Relaxed point defects in SrCaO4 (C2)

Each is one defect in a periodic cell, named by the atoms that it adds and removes. Nearby atoms may have rearranged, and its site needn't be the most stable one. Unless it was free, the lattice is the bulk crystal's, which may come from another functional.

O in place of one Sr atom (Ca9O37Sr8, charge -4), loosely relaxed in r2SCAN:
54
Lattice="6.9422 -1.865 -6.3589 -7.0697 1.865 -6.3605 -3.503 9.3248 -0.0004" pbc="T T T"
O -2.434 3.83 -11.631
O -1.83 6.581 -11.064
O -3.072 2.996 -10.541
O 0.264 1.541 -10.355
O -3.153 6.751 -10.404
Ca -2.054 8.817 -10.082
Ca -1.918 1.046 -9.639
Ca -1.884 4.868 -9.561
Ca -5.314 6.589 -9.551
Ca 1.666 3.195 -9.349
O -7.487 10.272 -8.886
O 2.811 1.193 -8.608
O -0.65 6.87 -8.562
O -4.136 8.551 -8.622
O -0.686 3.057 -8.507
O -4.227 4.683 -8.506
O 1.831 5.157 -7.86
O -4.833 5.595 -7.464
O -4.793 9.374 -7.533
O 2.274 2.011 -7.449
O -1.402 3.8 -7.401
O -1.386 7.503 -7.425
O -5.348 2.243 -6.957
Sr -7.255 9.499 -6.567
Sr 3.425 0.053 -6.393
Sr -0.022 1.903 -6.383
Sr 3.542 4.108 -6.376
Sr -0.031 5.639 -6.449
Sr -3.613 7.512 -6.403
Sr -3.636 3.732 -6.266
Sr -7.078 5.354 -6.271
O -9.41 10.495 -6.1
O -2.258 1.861 -5.299
O 1.254 3.724 -5.305
O -2.288 5.672 -5.293
O -5.918 7.518 -5.316
O 1.162 0.025 -5.239
O 1.038 7.457 -5.247
O -5.589 3.903 -4.876
O -3.106 1.224 -4.238
O 0.496 3.005 -4.211
O -2.912 4.871 -4.181
O 0.576 6.438 -4.244
O -6.499 6.731 -4.17
O -3.074 8.54 -4.199
Ca -1.587 6.698 -3.262
Ca -1.821 2.998 -3.214
Ca -5.384 8.646 -3.221
Ca 1.664 0.79 -2.887
O -0.685 1.18 -2.391
O -3.921 6.859 -2.368
O -0.478 4.74 -2.23
O -1.387 1.871 -1.265
O -1.252 5.478 -1.183

O in place of one Sr atom (Ca9O37Sr8, charge +1, atomic moments summing to 2.6 μB), loosely relaxed in r2SCAN:
54
Lattice="6.9422 -1.865 -6.3589 -7.0697 1.865 -6.3605 -3.503 9.3248 -0.0004" pbc="T T T"
O -2.415 3.836 -11.56
O -2.112 7.163 -11.334
O -3.069 3.018 -10.485
O 0.513 1.148 -10.429
O -3.121 6.752 -10.411
Ca -1.791 1.134 -9.543
Ca -1.821 4.872 -9.53
Ca -5.393 6.659 -9.48
Ca -1.791 8.593 -9.497
Ca 1.716 3.198 -9.357
O -4.054 1.103 -8.629
O 2.938 1.167 -8.575
O -0.592 2.981 -8.615
O -4.143 4.834 -8.558
O -0.598 6.751 -8.584
O -4.119 8.57 -8.6
O 1.816 5.086 -7.804
O -4.757 1.822 -7.617
O 2.254 1.925 -7.475
O -1.341 3.7 -7.533
O -4.873 5.555 -7.47
O -1.297 7.494 -7.485
O -4.83 9.328 -7.514
O 6.17 -0.608 -6.461
Sr -0.029 1.867 -6.38
Sr -3.581 3.705 -6.4
Sr 3.439 3.882 -6.352
Sr -0.048 5.596 -6.399
Sr -3.544 7.453 -6.377
Sr -7.046 9.302 -6.358
Sr 3.442 0.059 -6.328
Sr -7.09 5.582 -6.297
O 1.228 0.002 -5.259
O -2.29 1.865 -5.288
O -2.265 5.55 -5.267
O 1.213 3.733 -5.196
O -5.779 7.444 -5.246
O -5.749 3.707 -5.02
O 0.905 7.487 -5.042
O -2.999 1.147 -4.175
O -3.073 4.843 -4.23
O -6.504 6.718 -4.157
O -2.97 8.565 -4.171
O 0.463 2.986 -4.136
O 0.429 6.597 -4.045
Ca -1.843 3.066 -3.344
Ca 1.713 1.116 -3.23
Ca -1.824 6.668 -3.192
Ca -5.28 8.549 -3.203
O -0.568 1.133 -2.436
O -3.915 6.811 -2.269
O -0.609 4.757 -2.203
O -1.257 1.678 -1.315
O -1.249 5.589 -1.138

O in place of one Sr atom (Ca9O37Sr8, charge +3, atomic moments summing to 2.5 μB), loosely relaxed in r2SCAN:
54
Lattice="6.9422 -1.865 -6.3589 -7.0697 1.865 -6.3605 -3.503 9.3248 -0.0004" pbc="T T T"
O -2.395 7.436 -11.662
O -2.195 3.547 -11.537
O 0.53 1.097 -10.556
O -3.058 6.797 -10.64
O -3.12 3 -10.507
Ca -1.766 1.106 -9.655
Ca -1.785 4.799 -9.509
Ca -5.437 6.825 -9.542
Ca -1.788 8.58 -9.485
Ca 1.666 3.067 -9.4
O -4.106 4.95 -8.664
O 2.908 1.128 -8.551
O -4.154 1.271 -8.634
O -0.568 2.993 -8.595
O -0.526 6.649 -8.563
O -4.065 8.62 -8.624
O -4.756 1.984 -7.655
O -4.873 5.627 -7.571
O -4.903 9.289 -7.585
O 2.141 1.8 -7.465
O -1.333 3.69 -7.513
O -1.329 7.351 -7.513
O 2.56 5.876 -7.019
Sr -0.127 1.821 -6.389
Sr -3.575 3.824 -6.424
Sr -7.043 5.566 -6.417
Sr -3.568 7.48 -6.382
Sr -7.036 9.349 -6.418
Sr 3.438 -0.138 -6.321
Sr 3.503 3.453 -6.251
Sr -0.075 5.548 -6.249
O -2.415 1.946 -5.257
O -5.835 7.477 -5.267
O 1.173 0.004 -5.209
O -5.8 3.643 -5.185
O 1.276 3.64 -5.18
O -2.319 5.582 -5.182
O 1.215 7.365 -5.163
O -3.017 1.137 -4.153
O 0.315 3.1 -4.175
O -6.436 6.674 -4.153
O -3.21 4.998 -4.144
O 0.355 6.79 -4.083
O -3.033 8.621 -4.092
Ca 1.669 1.316 -3.311
Ca -1.933 3.165 -3.317
Ca -5.311 8.608 -3.276
Ca -1.836 6.739 -3.185
O -0.571 1.113 -2.199
O -0.652 4.838 -2.23
O -4.122 6.885 -1.895
O -1.279 1.815 -1.295
O -1.299 5.639 -1.143
O -3.339 8.377 -0.25

O in place of one Sr atom (Ca9O37Sr8, charge -1, atomic moments summing to 0.9 μB), loosely relaxed in r2SCAN:
54
Lattice="6.9422 -1.865 -6.3589 -7.0697 1.865 -6.3605 -3.503 9.3248 -0.0004" pbc="T T T"
O -2.45 8.024 -11.994
O -2.44 3.838 -11.586
O -2.046 6.901 -11.164
O -3.116 3.026 -10.516
O 0.385 1.326 -10.414
O -3.147 6.589 -10.249
Ca -1.877 1.115 -9.615
Ca -1.893 8.685 -9.62
Ca -1.846 4.809 -9.506
Ca -5.428 6.721 -9.516
Ca 1.666 3.182 -9.416
O -7.595 10.367 -8.756
O 2.855 1.2 -8.621
O -0.666 2.983 -8.582
O -0.646 6.798 -8.602
O -4.143 8.595 -8.627
O -4.21 4.867 -8.532
O 1.768 5.097 -7.854
O -4.463 1.997 -7.722
O 2.221 1.969 -7.496
O -1.361 3.755 -7.487
O -4.918 5.639 -7.456
O -1.373 7.556 -7.531
O -4.826 9.381 -7.546
Sr -7.064 9.387 -6.465
Sr 3.469 0.058 -6.399
Sr -0.051 1.928 -6.383
Sr 3.414 3.96 -6.371
Sr -7.156 5.535 -6.364
Sr -0.069 5.669 -6.401
Sr -3.59 7.498 -6.405
Sr -3.636 3.755 -6.344
O 1.195 0.038 -5.28
O -2.293 1.886 -5.26
O -2.322 5.619 -5.287
O -5.843 7.497 -5.271
O 1.189 3.787 -5.235
O 1.073 7.487 -5.194
O -5.807 3.78 -5.092
O -3.051 1.159 -4.186
O 0.468 3.026 -4.156
O -3.013 4.857 -4.193
O -6.533 6.737 -4.18
O -3.035 8.6 -4.207
O 0.417 6.679 -4.125
Ca 1.653 1.124 -3.194
Ca -1.813 3.013 -3.233
Ca -1.808 6.71 -3.228
Ca -5.312 8.644 -3.176
O -0.592 1.195 -2.331
O -3.973 6.823 -2.336
O -0.582 4.853 -2.232
O -1.342 1.866 -1.268
O -1.312 5.596 -1.156

O in place of one Sr atom (Ca9O37Sr8, charge -3, atomic moments summing to 0.9 μB), loosely relaxed in r2SCAN:
54
Lattice="6.9422 -1.865 -6.3589 -7.0697 1.865 -6.3605 -3.503 9.3248 -0.0004" pbc="T T T"
O -2.449 3.814 -11.617
O -1.861 6.61 -11.111
O -3.103 2.999 -10.526
O -3.164 6.767 -10.424
O 0.357 1.382 -10.346
Ca -1.96 8.685 -9.818
Ca -1.949 1.07 -9.583
Ca -1.871 4.891 -9.597
Ca -5.335 6.618 -9.555
Ca 1.678 3.166 -9.411
O -7.533 10.37 -8.699
O 2.857 1.185 -8.622
O -0.692 3.039 -8.571
O -0.636 6.841 -8.592
O -4.162 8.55 -8.604
O -4.208 4.702 -8.52
O 1.826 5.15 -7.847
O 2.26 1.979 -7.483
O -1.381 3.81 -7.469
O -4.844 5.586 -7.474
O -1.398 7.546 -7.514
O -4.818 9.353 -7.507
O -5.51 2.196 -6.984
Sr -7.174 9.401 -6.477
Sr 3.453 0.045 -6.414
Sr -0.041 1.917 -6.404
Sr 3.492 4.012 -6.376
Sr -0.037 5.659 -6.433
Sr -3.59 7.491 -6.391
Sr -3.635 3.719 -6.295
Sr -7.107 5.427 -6.31
O -9.401 10.561 -6.107
O -2.282 1.873 -5.307
O 1.23 3.74 -5.284
O -2.271 5.647 -5.302
O -5.875 7.497 -5.3
O 1.187 0.026 -5.249
O 1.029 7.49 -5.217
O -5.676 3.905 -4.952
O -3.075 1.196 -4.228
O 0.522 2.972 -4.191
O -2.913 4.867 -4.188
O 0.529 6.519 -4.186
O -6.496 6.736 -4.163
O -3.039 8.547 -4.198
Ca -1.793 3.011 -3.228
Ca -1.63 6.751 -3.23
Ca -5.331 8.635 -3.206
Ca 1.684 0.887 -3.021
O -0.643 1.197 -2.42
O -3.928 6.83 -2.349
O -0.492 4.792 -2.24
O -1.356 1.862 -1.288
O -1.253 5.521 -1.177

O in place of one Ca atom (Ca8O37Sr9, charge +2, atomic moments summing to 1.7 μB), loosely relaxed in r2SCAN:
54
Lattice="6.9422 -1.865 -6.3589 -7.0697 1.865 -6.3605 -3.503 9.3248 -0.0004" pbc="T T T"
O -2.244 3.605 -11.634
O -2.346 7.415 -11.598
O 0.785 1.116 -10.511
O -3.094 6.73 -10.49
O -1.833 0.703 -9.609
Ca -1.871 4.769 -9.62
Ca -5.368 6.598 -9.599
Ca -1.695 8.449 -9.596
Ca 1.671 3.055 -9.489
O -4.425 9.058 -8.939
O 2.9 1.039 -8.591
O -4.145 4.842 -8.609
O -0.636 6.656 -8.62
O -4.399 1.181 -8.469
O -0.238 3.497 -8.303
O -1.526 3.53 -7.608
O -4.769 8.978 -7.566
O 2.182 1.721 -7.528
O -4.812 5.611 -7.508
O -1.381 7.387 -7.535
O -4.957 1.898 -7.425
O 2.205 5.571 -7.431
Sr -0.128 5.348 -6.594
Sr -0.106 1.776 -6.434
Sr -3.529 3.739 -6.39
Sr -7.082 5.621 -6.411
Sr -7.037 9.26 -6.363
Sr 3.457 -0.107 -6.266
Sr 3.417 3.605 -6.273
Sr -3.493 7.287 -6.202
Sr 3.317 7.409 -6.225
O -2.341 1.847 -5.261
O -5.768 3.746 -5.251
O -5.751 7.436 -5.259
O 1.148 -0.068 -5.198
O 1.097 3.696 -5.239
O -2.137 5.478 -5.13
O 1.056 7.01 -5.149
O 3.544 1.709 -4.546
O 0.419 2.917 -4.163
O -6.492 6.726 -4.172
O -2.961 1.062 -4.149
O -3.065 4.839 -4.145
O -2.984 8.523 -4.071
O 0.666 7.426 -3.836
Ca 1.669 1.17 -3.235
Ca -1.773 2.964 -3.208
Ca -5.276 8.528 -3.151
Ca -1.899 6.62 -3.105
O -0.532 4.854 -2.293
O -0.532 1.06 -2.17
O -4.036 6.696 -2.159
O -1.233 5.579 -1.174
O -1.281 1.817 -1.144

O in place of one Ca atom (Ca8O37Sr9, charge +4, atomic moments summing to 1.7 μB), loosely relaxed in r2SCAN:
54
Lattice="6.9422 -1.865 -6.3589 -7.0697 1.865 -6.3605 -3.503 9.3248 -0.0004" pbc="T T T"
O -2.269 7.39 -11.57
O -2.39 3.655 -11.405
O 0.659 1.184 -10.536
O -3.224 6.899 -10.541
O -2.961 3.004 -10.3
Ca 1.795 3.12 -9.598
Ca -1.9 5.196 -9.624
Ca -1.75 8.575 -9.556
O -1.906 2.099 -9.502
Ca -5.389 6.641 -9.522
O -0.906 2.89 -9.035
O 2.849 1.178 -8.613
O -4.084 4.814 -8.608
O -0.561 6.795 -8.591
O -4.116 8.576 -8.57
O -7.866 10.449 -8.511
O -1.271 3.617 -7.815
O 2.1 1.895 -7.561
O -4.759 9.201 -7.568
O -4.856 1.819 -7.453
O 2.138 5.532 -7.506
O -4.785 5.554 -7.504
O -1.387 7.42 -7.516
Sr -0.071 5.489 -6.505
Sr 3.385 -0.014 -6.404
Sr -3.463 3.687 -6.443
Sr 3.414 3.728 -6.371
Sr -7.043 5.562 -6.388
Sr -0.049 1.798 -6.342
Sr 3.345 7.341 -6.257
Sr -7.018 9.193 -6.322
Sr -3.488 7.319 -6.208
O -2.277 1.802 -5.285
O -5.725 3.676 -5.255
O 1.229 -0.008 -5.168
O 1.154 3.705 -5.233
O -2.14 5.449 -5.228
O -5.699 7.355 -5.161
O 1.044 7.408 -5.118
O -2.979 1.1 -4.168
O 0.444 2.961 -4.15
O -3.004 4.807 -4.206
O -6.572 6.718 -4.128
O 0.47 6.707 -4.127
O -2.921 8.543 -4.078
Ca -1.781 2.943 -3.184
Ca -5.24 8.608 -3.164
Ca 1.578 1.183 -3.127
Ca -1.805 6.573 -3.136
O -0.537 4.806 -2.198
O -3.981 6.764 -2.211
O -0.526 1.102 -2.105
O -1.315 1.799 -1.053
O -1.287 5.498 -1.102

O in place of one Ca atom (Ca8O37Sr9, charge -2), loosely relaxed in r2SCAN:
54
Lattice="6.9422 -1.865 -6.3589 -7.0697 1.865 -6.3605 -3.503 9.3248 -0.0004" pbc="T T T"
Sr -3.705 9.328 -12.566
O -2.212 3.668 -11.623
O -2.279 7.432 -11.63
O 0.639 1.094 -10.511
O -3.001 6.678 -10.541
Ca 1.695 2.927 -9.556
Ca -1.849 4.737 -9.56
Ca -5.337 6.809 -9.58
Ca -1.807 8.52 -9.539
O 2.988 1.023 -8.571
O -4.21 1.213 -8.596
O -4.138 4.906 -8.62
O -0.58 6.672 -8.621
O -3.946 8.408 -8.528
O -3.017 1.982 -8.413
O -0.138 3.632 -8.26
O -5.159 1.701 -7.566
O 2.203 1.764 -7.534
O -1.385 3.747 -7.478
O -4.862 5.57 -7.493
O 2.302 5.581 -7.504
O -1.242 7.426 -7.501
O -4.74 9.081 -7.463
Sr -0.1 1.798 -6.536
Sr -3.56 3.634 -6.476
Sr -0.027 5.483 -6.456
Sr -6.939 9.365 -6.48
Sr -7.039 5.602 -6.375
Sr -3.486 7.361 -6.362
Sr 3.488 -0.063 -6.266
Sr 3.472 3.657 -6.324
O -5.701 3.733 -5.296
O 1.192 3.695 -5.253
O 1.158 7.292 -5.263
O -5.778 7.464 -5.278
O 1.191 -0.017 -5.21
O -2.261 1.835 -5.231
O -2.335 5.479 -5.239
O 3.538 1.829 -4.602
O -2.961 1.039 -4.163
O 0.461 2.956 -4.18
O 0.347 6.577 -4.244
O -6.456 6.7 -4.167
O -3.022 4.738 -4.131
O -2.971 8.515 -4.115
Ca -1.773 6.596 -3.259
Ca 1.689 1.193 -3.23
Ca -1.76 2.917 -3.203
Ca -5.242 8.5 -3.185
O -0.539 4.785 -2.259
O -0.556 1.089 -2.22
O -4.005 6.636 -2.24
O -1.191 5.638 -1.2
O -1.25 1.859 -1.133

O in place of one Ca atom (Ca8O37Sr9, charge -4), loosely relaxed in r2SCAN:
54
Lattice="6.9422 -1.865 -6.3589 -7.0697 1.865 -6.3605 -3.503 9.3248 -0.0004" pbc="T T T"
O -2.214 3.591 -11.538
O -2.362 7.415 -11.539
O 0.612 1.093 -10.46
O -3.133 6.669 -10.483
Ca -5.381 7.056 -9.586
Ca -1.912 4.751 -9.503
Ca -1.914 8.539 -9.453
Ca 1.69 2.869 -9.436
O -0.878 6.591 -8.696
O -4.255 1.203 -8.485
O -4.176 4.912 -8.536
O 2.979 0.98 -8.44
O -3.976 8.562 -8.306
O -0.228 3.515 -8.227
O 2.436 5.374 -7.637
O -1.586 7.233 -7.552
O -1.514 3.574 -7.504
O 2.163 1.642 -7.372
O -4.984 1.922 -7.373
O -4.837 5.664 -7.426
O -4.857 9.239 -7.32
O 1.14 7.379 -7.177
Sr -0.042 5.504 -6.546
Sr -0.073 1.827 -6.349
Sr -3.588 3.737 -6.337
Sr -6.999 5.699 -6.257
Sr -7.064 9.449 -6.348
Sr 3.456 3.565 -6.249
Sr -3.594 7.455 -6.194
Sr 3.259 7.47 -6.233
Sr 3.53 -0.321 -6.067
O -2.274 1.906 -5.17
O -5.726 3.79 -5.194
O 1.177 3.809 -5.205
O -2.345 5.563 -5.154
O 1.156 -0.017 -5.082
O -5.859 7.574 -5.111
O 0.055 6.817 -4.494
O 3.576 1.736 -4.432
O 1.498 7.182 -4.368
O -3.05 1.201 -4.093
O 0.487 3.016 -4.134
O -2.985 4.7 -4.103
O -6.442 6.72 -4.009
O -3.08 8.555 -3.999
Ca 1.692 1.154 -3.11
Ca -1.727 2.986 -3.101
Ca -1.763 6.721 -3.116
Ca -5.403 8.69 -2.871
O -0.446 1.2 -2.316
O -0.503 4.934 -2.156
O -3.824 6.26 -2.198
O -0.809 2.115 -1.207
O -1.183 5.673 -1.035

O in place of one Ca atom (Ca8O37Sr9, charge +3, atomic moments summing to 0.9 μB), loosely relaxed in r2SCAN:
54
Lattice="6.9422 -1.865 -6.3589 -7.0697 1.865 -6.3605 -3.503 9.3248 -0.0004" pbc="T T T"
Sr -3.686 9.257 -12.532
O -2.243 7.35 -11.558
O -2.405 3.678 -11.398
O 0.537 1.176 -10.539
O -3.251 6.93 -10.549
O -3.005 3.05 -10.296
Ca 1.761 2.982 -9.675
Ca -1.907 5.256 -9.637
Ca -1.775 8.707 -9.59
O -1.967 2.137 -9.456
Ca -5.399 6.649 -9.53
O -0.943 2.901 -9.029
O 2.95 1.185 -8.566
O -4.096 4.813 -8.616
O -0.554 6.845 -8.607
O -4.135 8.579 -8.555
O -7.837 10.413 -8.53
O -1.281 3.669 -7.818
O 2.082 1.862 -7.555
O -4.773 9.209 -7.552
O -4.832 1.788 -7.481
O 2.182 5.546 -7.506
O -4.758 5.599 -7.52
O -1.398 7.452 -7.537
Sr -0.058 5.513 -6.536
Sr 3.393 -0.008 -6.397
Sr -0.06 1.824 -6.365
Sr -3.492 3.695 -6.416
Sr 3.408 3.717 -6.397
Sr -7.011 5.481 -6.332
Sr -7.017 9.17 -6.305
Sr -3.48 7.33 -6.206
O -2.267 1.799 -5.288
O -5.631 3.629 -5.311
O 1.218 0.006 -5.166
O 1.144 3.719 -5.244
O -2.118 5.462 -5.242
O -5.694 7.349 -5.156
O 1.024 7.4 -5.122
O -2.958 1.086 -4.166
O 0.448 2.959 -4.158
O -2.956 4.805 -4.204
O -6.573 6.721 -4.121
O 0.436 6.696 -4.134
O -2.916 8.533 -4.073
Ca -1.768 2.925 -3.167
Ca -5.22 8.587 -3.153
Ca 1.576 1.174 -3.124
Ca -1.813 6.545 -3.124
O -0.529 4.777 -2.176
O -4.023 6.7 -2.233
O -0.504 1.097 -2.101
O -1.325 1.771 -1.059
O -1.27 5.479 -1.08

O in place of one Ca atom (Ca8O37Sr9, charge -1, atomic moments summing to 0.9 μB), loosely relaxed in r2SCAN:
54
Lattice="6.9422 -1.865 -6.3589 -7.0697 1.865 -6.3605 -3.503 9.3248 -0.0004" pbc="T T T"
Sr -3.713 9.322 -12.579
O -2.222 3.669 -11.621
O -2.292 7.43 -11.612
O 0.597 1.11 -10.505
O -3.039 6.714 -10.521
Ca 1.699 2.933 -9.554
Ca -1.85 4.782 -9.577
Ca -5.371 6.741 -9.615
Ca -1.78 8.566 -9.566
O 2.984 1.044 -8.563
O -4.135 1.207 -8.615
O -4.158 4.854 -8.629
O -0.597 6.709 -8.621
O -4.034 8.483 -8.55
O -2.871 1.736 -8.334
O -0.147 3.655 -8.287
O -5.061 1.756 -7.584
O 2.178 1.76 -7.527
O -1.389 3.766 -7.502
O -4.821 5.593 -7.508
O 2.306 5.574 -7.501
O -1.327 7.435 -7.53
O -4.735 9.151 -7.55
Sr -0.09 1.879 -6.512
Sr -3.545 3.643 -6.458
Sr -0.015 5.513 -6.476
Sr -7.034 5.565 -6.367
Sr -7.007 9.318 -6.395
Sr 3.473 -0.058 -6.264
Sr 3.476 3.645 -6.331
Sr -3.483 7.343 -6.303
O -5.695 3.708 -5.288
O 1.184 3.691 -5.271
O 1.131 7.317 -5.26
O -5.735 7.46 -5.294
O 1.121 0.003 -5.244
O -2.261 1.803 -5.231
O -2.299 5.486 -5.241
O 3.546 1.787 -4.555
O -2.962 1.03 -4.151
O 0.437 2.974 -4.194
O 0.369 6.562 -4.237
O -6.448 6.732 -4.187
O -3.011 4.752 -4.146
O -2.936 8.502 -4.114
Ca 1.628 1.194 -3.257
Ca -1.781 2.916 -3.19
Ca -1.753 6.57 -3.239
Ca -5.224 8.506 -3.158
O -0.543 1.095 -2.214
O -0.529 4.762 -2.247
O -3.994 6.637 -2.237
O -1.171 5.614 -1.185
O -1.262 1.845 -1.133

O in place of one Ca atom (Ca8O37Sr9, charge -3, atomic moments summing to 0.9 μB), loosely relaxed in r2SCAN:
54
Lattice="6.9422 -1.865 -6.3589 -7.0697 1.865 -6.3605 -3.503 9.3248 -0.0004" pbc="T T T"
Sr -0.134 0.065 -12.583
O -2.23 3.673 -11.603
O -2.309 7.42 -11.599
O 0.697 1.094 -10.457
O -3.003 6.634 -10.513
Ca -5.31 6.727 -9.602
Ca 1.676 2.946 -9.474
Ca -1.884 4.708 -9.532
Ca -1.816 8.514 -9.536
O -3.734 1.054 -9.442
O -2.895 1.89 -8.789
O -0.613 6.672 -8.593
O 3 1.008 -8.52
O -4.118 4.885 -8.549
O -3.979 8.377 -8.526
O -0.225 3.549 -8.252
O 2.219 1.738 -7.471
O -4.892 5.577 -7.473
O 2.272 5.582 -7.521
O -1.255 7.425 -7.455
O -4.723 9.135 -7.473
O -1.454 3.678 -7.429
O -5.02 1.973 -7.319
Sr -7.03 9.537 -6.691
Sr -0.036 5.428 -6.502
Sr -0.063 1.791 -6.442
Sr -7.074 5.671 -6.363
Sr -3.677 3.652 -6.344
Sr 3.468 3.677 -6.328
Sr -3.533 7.373 -6.348
Sr 3.504 -0.108 -6.125
O 1.18 3.639 -5.253
O 1.204 7.181 -5.295
O -5.842 7.541 -5.277
O 1.169 -0.054 -5.185
O -2.257 1.848 -5.244
O -5.839 3.928 -5.164
O -2.354 5.515 -5.203
O 3.498 1.888 -4.603
O 0.385 6.4 -4.333
O -3 1.081 -4.187
O 0.51 2.898 -4.132
O -3.026 4.757 -4.092
O -6.484 6.763 -4.145
O -3.003 8.497 -4.086
Ca -1.722 6.641 -3.279
Ca -1.768 2.918 -3.186
Ca -5.281 8.538 -3.197
Ca 1.741 1.031 -3.029
O -0.538 4.799 -2.268
O -4.01 6.648 -2.254
O -0.619 1.094 -2.219
O -1.202 5.671 -1.231
O -1.26 1.89 -1.112
